Relaxed structures: In0.125Al0.625Ga0.25N/In0.25Ga0.75N on GaN(0001)

Each layer is strained to the substrate's lattice, and an alloy is one quasirandom cell.

A superlattice of the two layers (Al16Ga23In9N48), relaxed in r2SCAN:
96
Lattice="6.364 0 0 -3.182 5.5114 0 0 0 31.591" pbc="T T T"
N -0.015 1.805 0.662
N -1.619 4.587 0.665
N 3.177 1.825 0.81
N 1.59 4.59 0.843
Al 1.567 0.9 1.299
Al -0.028 3.65 1.263
Al 3.187 3.668 1.33
Al 4.776 0.918 1.359
N 1.574 0.938 3.194
N -0.026 3.62 3.152
N 3.192 3.633 3.189
N 4.774 0.954 3.255
Al 0.011 1.844 3.821
Al 3.157 1.843 3.797
Ga -1.598 4.577 3.839
Ga 1.581 4.553 3.798
N 0.091 1.936 5.704
N 3.083 1.939 5.67
N 1.59 4.438 5.736
N -1.599 4.541 5.796
Ga 1.604 0.919 6.365
In 4.755 0.911 6.387
Al 0.008 3.685 6.385
Al 3.165 3.664 6.396
N 1.69 0.823 8.305
N 3.177 3.712 8.338
N 0.006 3.818 8.282
N 4.684 0.824 8.489
Ga 3.167 1.841 9.029
In 0.031 1.859 9.043
Al -1.579 4.587 8.969
Al 1.58 4.572 9.018
N -1.588 4.584 10.906
N 1.584 4.568 10.936
N 3.169 1.832 10.984
N 0.001 1.828 11.153
Al 3.181 3.666 11.538
Al 1.604 0.899 11.588
Al 4.752 0.897 11.574
Al -0.004 3.681 11.587
N 3.186 3.626 13.427
N 1.613 0.946 13.462
N 4.753 0.946 13.461
N 0 3.648 13.467
Al 0.004 1.817 14.026
Al 3.181 1.83 14.087
Ga -1.6 4.598 14.077
Ga 1.604 4.593 14.081
N 0.013 1.741 15.905
N 3.178 1.836 16.007
N -1.664 4.649 15.994
N 1.675 4.638 16.013
Ga 4.802 0.933 16.644
Ga 1.569 0.919 16.679
Ga 3.2 3.684 16.663
In -0.007 3.648 16.76
N 4.889 0.994 18.584
N 3.292 3.738 18.59
N 1.502 0.88 18.67
N -0.075 3.633 18.879
In 3.196 1.847 19.43
Ga -1.61 4.612 19.427
Ga 0.003 1.822 19.45
In 1.644 4.63 19.481
N -1.614 4.602 21.423
N -0.006 1.83 21.458
N 3.186 1.856 21.562
N 1.607 4.602 21.604
Ga 1.594 0.912 22.123
Ga -0.02 3.69 22.11
Ga 4.766 0.931 22.182
Ga 3.199 3.685 22.198
N 1.685 0.874 24.059
N 4.683 0.888 24.108
N -0.009 3.789 24.067
N 3.189 3.674 24.161
In 0.015 1.848 24.827
Ga 3.174 1.83 24.81
Ga -1.588 4.616 24.778
Ga 1.588 4.609 24.771
N 1.668 4.645 26.736
N -1.662 4.658 26.724
N 3.173 1.83 26.814
N 0.016 1.754 26.917
Ga 3.196 3.694 27.418
Ga 1.589 0.897 27.52
Ga 4.779 0.914 27.473
In -0.009 3.711 27.589
N 4.862 0.961 29.407
N 3.29 3.728 29.369
N 1.511 0.85 29.497
N -0.081 3.621 29.704
Ga -0.006 1.795 30.239
In 3.189 1.842 30.251
Ga -1.618 4.592 30.256
In 1.645 4.605 30.303
